Relaxed surfaces of NaScSnO4 (Pmc21)

Miller indices refer to the conventional cell with roughly a = 3.2 Å, b = 11.3 Å, c = 9.6 Å. A slab's termination, or an adsorbate's site, needn't be the most stable one. Unless it was free, the lattice is the bulk crystal's, which may come from another functional.

A (110) slab (16 Na, 64 O, 16 Sc and 16 Sn atoms), relaxed in r2SCAN+rVV10:
112
Lattice="9.4475 0 0 0 11.5647 0 0 0 26.4393" pbc="T T F"
O 9.307 2.415 7.329
O 6.594 6.684 7.575
O 2.78 9.093 7.598
O 6.389 3.138 7.682
Na 4.468 7.687 7.68
Sc 7.64 8.397 7.666
Sn 1.672 2.798 7.77
O 3.4 3.633 7.782
O 0.043 7.766 7.841
O 5.958 9.45 7.897
Sn 6.398 4.928 8.321
Na 0.232 5.584 8.544
Sc 3.058 10.763 8.484
O 2.5 6.296 8.602
O 7.099 0.46 8.703
O 2.194 1.073 8.688
Na 9.349 11.241 8.76
Sc 7.839 2.238 8.869
Na 4.815 2.016 8.994
Sn 1.685 8.089 8.994
O 8.131 9.344 9.44
O 1.269 3.676 9.57
O 7.913 4.587 9.609
Sc 3.138 4.775 9.638
Sn 6.342 10.417 9.632
O 1.659 10.075 9.76
O 5.205 5.131 9.937
O 4.391 11.022 9.95
O 9.213 1.38 10.409
O 6.566 2.444 10.647
O 0.499 7.235 10.612
Sn 1.69 1.922 10.676
O 3.122 8.082 10.704
O 3.509 2.838 10.838
Sc 7.998 7.845 10.846
O 6.031 8.756 10.948
Sn 6.647 4.358 11.318
Sc 3.125 10.027 11.398
Na 0.234 4.693 11.528
O 6.925 11.215 11.545
O 2.591 5.39 11.575
Na 0.112 10.468 11.587
O 2.21 0.31 11.832
Na 4.902 6.931 11.777
Na 4.816 1.12 11.932
O 7.292 6.212 11.855
Sc 7.846 1.466 12.001
Sn 1.894 7.246 12.124
O 1.323 2.792 12.525
O 8.28 8.728 12.585
O 7.972 3.546 12.697
Sc 3.233 3.807 12.682
O 1.777 9.202 12.782
Sn 6.379 9.652 12.764
O 5.284 4.297 12.894
O 4.423 10.205 13.018
O 9.147 0.51 13.422
O 0.56 6.418 13.545
Sn 1.655 1.063 13.675
O 6.501 1.513 13.658
O 3.248 7.169 13.742
Sc 7.957 6.908 13.757
O 3.556 1.988 13.855
O 6.046 7.923 13.914
Sn 6.617 3.469 14.315
Sc 3.122 9.249 14.438
Na 0.092 9.595 14.507
O 2.568 4.504 14.584
O 6.934 10.406 14.607
Na 0.178 3.785 14.663
Na 4.836 0.247 14.852
O 7.315 5.325 14.865
Na 4.958 6.023 14.911
O 2.201 11.065 14.895
Sc 7.849 0.688 15.041
Sn 1.923 6.357 15.121
O 1.307 1.959 15.492
Sc 3.275 2.87 15.594
O 8.232 7.878 15.601
O 7.845 2.633 15.735
O 5.223 3.48 15.828
O 1.842 8.271 15.792
Sn 6.414 8.793 15.763
O 4.489 9.336 16.03
O 0.482 5.584 16.502
O 9.114 11.258 16.489
O 6.383 0.64 16.68
Sn 1.618 0.298 16.807
Sc 7.862 5.94 16.801
O 3.189 6.128 16.83
O 5.993 7.04 16.87
O 3.407 1.371 16.999
Sn 6.408 2.626 17.445
Na 0.091 8.699 17.446
Sc 3.115 8.477 17.571
O 2.375 10.255 17.737
Na 4.625 11.039 17.68
O 7.224 4.419 17.838
O 6.918 9.642 17.752
Na 4.956 5.132 17.895
Sc 7.782 11.517 17.955
Sn 1.675 5.787 18.118
O 1.234 1.265 18.542
O 4.767 2.949 18.598
O 8.124 7.083 18.657
Sn 6.395 7.917 18.67
O 7.504 1.622 18.842
Sc 2.916 2.318 18.773
Na 9.192 3.028 18.759
O 1.665 7.578 18.757
O 1.87 4.031 18.865
O 4.583 8.3 19.111

A (110) slab (24 Na, 96 O, 24 Sc and 24 Sn atoms), relaxed in r2SCAN+rVV10 with the first 56 atoms held:
168
Lattice="9.4475 0 0 0 11.5647 0 0 0 32.4736" pbc="T T F"
O 9.098 0.515 13.484
O 0.482 6.401 13.513
Sn 1.613 1.09 13.646
Sc 7.88 6.929 13.662
O 3.169 7.161 13.728
O 6.446 1.524 13.768
O 3.455 2.017 13.907
O 5.95 7.913 13.939
Sn 6.546 3.493 14.323
Sc 3.079 9.239 14.313
Na 0.146 3.83 14.418
Na 0.026 9.592 14.412
O 2.503 4.518 14.612
O 6.866 10.392 14.637
O 7.227 5.347 14.845
O 2.142 11.038 14.819
Na 4.749 0.273 15.044
Na 4.87 6.036 15.039
Sc 7.803 0.626 15.144
Sn 1.823 6.372 15.134
O 1.226 1.953 15.517
O 8.179 7.849 15.549
O 7.893 2.704 15.729
O 1.722 8.342 15.688
Sc 3.157 2.937 15.794
Sn 6.337 8.776 15.81
O 5.206 3.465 15.943
O 4.374 9.35 15.972
O 0.482 5.551 16.531
O 9.098 11.23 16.502
Sn 1.613 0.24 16.663
Sc 7.88 6.079 16.679
O 3.169 6.312 16.745
O 6.446 0.674 16.785
O 3.455 1.167 16.924
O 5.95 7.063 16.956
Sn 6.546 2.644 17.34
Sc 3.079 8.39 17.33
Na 0.146 2.981 17.435
Na 0.026 8.743 17.429
O 2.503 3.669 17.629
O 6.866 9.543 17.654
O 2.142 10.189 17.836
O 7.227 4.498 17.862
Na 4.87 5.186 18.056
Na 4.749 10.989 18.062
Sn 1.823 5.523 18.151
Sc 7.803 11.341 18.161
O 1.226 1.104 18.535
O 8.179 6.999 18.566
O 7.893 1.855 18.746
O 1.722 7.492 18.705
Sc 3.157 2.087 18.812
Sn 6.337 7.926 18.828
O 5.206 2.615 18.96
O 4.374 8.501 18.989
O 9.231 2.412 7.341
O 6.539 6.684 7.617
O 2.722 9.067 7.579
O 6.316 3.117 7.701
Sc 7.566 8.409 7.653
Sn 1.604 2.789 7.76
O 3.338 3.61 7.788
Na 4.415 7.671 7.775
O 9.413 7.767 7.83
O 5.887 9.456 7.905
Sn 6.329 4.911 8.323
Sc 2.996 10.755 8.434
Na 0.154 5.572 8.51
O 2.417 6.268 8.6
O 7.033 0.463 8.714
O 2.11 1.058 8.674
Na 9.288 11.258 8.744
Sc 7.777 2.237 8.905
Na 4.751 1.991 9.035
Sn 1.616 8.072 8.975
O 8.066 9.363 9.427
O 1.194 3.664 9.56
O 7.843 4.557 9.614
Sn 6.273 10.429 9.643
Sc 3.068 4.753 9.656
O 1.596 10.07 9.718
O 5.135 5.117 9.938
O 4.316 11.027 9.912
O 9.138 1.371 10.444
O 0.42 7.226 10.594
Sn 1.624 1.923 10.668
O 6.496 2.423 10.687
O 3.057 8.064 10.67
Sc 7.921 7.854 10.8
O 3.436 2.832 10.854
O 5.963 8.77 10.951
Sn 6.563 4.343 11.319
Sc 3.051 10.026 11.333
Na 0.158 4.696 11.451
O 2.52 5.369 11.576
Na 0.042 10.484 11.552
O 6.857 11.223 11.575
O 2.138 0.307 11.813
O 7.202 6.216 11.81
Na 4.831 6.928 11.805
Na 4.734 1.11 12.03
Sc 7.782 1.458 12.066
Sn 1.828 7.222 12.101
O 1.233 2.805 12.515
O 8.199 8.726 12.557
O 7.899 3.558 12.704
O 1.704 9.194 12.708
Sc 3.164 3.793 12.751
Sn 6.304 9.654 12.787
O 5.216 4.291 12.912
O 4.352 10.221 12.96
O 9.075 10.359 19.514
O 0.492 4.725 19.561
Sc 7.887 5.223 19.723
Sn 1.58 10.926 19.687
O 3.175 5.458 19.77
O 6.428 11.387 19.766
O 3.475 0.29 19.916
O 5.957 6.211 19.958
Sn 6.552 1.794 20.373
Sc 3.058 7.558 20.408
Na 0.01 7.906 20.444
Na 0.108 2.088 20.669
O 2.478 2.8 20.664
O 6.862 8.709 20.661
O 7.243 3.647 20.898
O 2.133 9.358 20.898
Na 4.765 10.096 20.922
Na 4.881 4.32 21.023
Sc 7.775 10.555 21.141
Sn 1.839 4.673 21.154
O 1.239 0.246 21.523
O 8.16 6.184 21.619
Sc 3.197 1.162 21.674
O 7.781 0.952 21.804
O 1.772 6.593 21.786
Sn 6.347 7.093 21.806
O 5.144 1.79 21.88
O 4.415 7.645 22.03
O 0.411 3.899 22.536
O 9.04 9.554 22.562
Sc 7.791 4.263 22.818
Sn 1.549 10.152 22.831
O 6.32 10.511 22.756
O 3.119 4.459 22.86
O 5.918 5.352 22.914
O 3.342 11.218 23.046
Na 0.027 7.026 23.438
Sn 6.34 0.944 23.499
Sc 3.053 6.779 23.568
Na 4.565 9.323 23.729
O 6.833 7.958 23.8
O 2.309 8.553 23.759
O 7.141 2.748 23.874
Na 4.877 3.444 23.963
Sc 7.72 9.825 24.039
Sn 1.605 4.105 24.15
O 4.689 1.249 24.643
O 1.164 11.125 24.568
Na 9.139 1.345 24.699
O 8.062 5.406 24.685
Sn 6.328 6.227 24.714
Sc 2.842 0.607 24.82
O 1.593 5.899 24.772
O 1.816 2.332 24.857
O 7.446 11.513 24.895
O 4.507 6.604 25.133
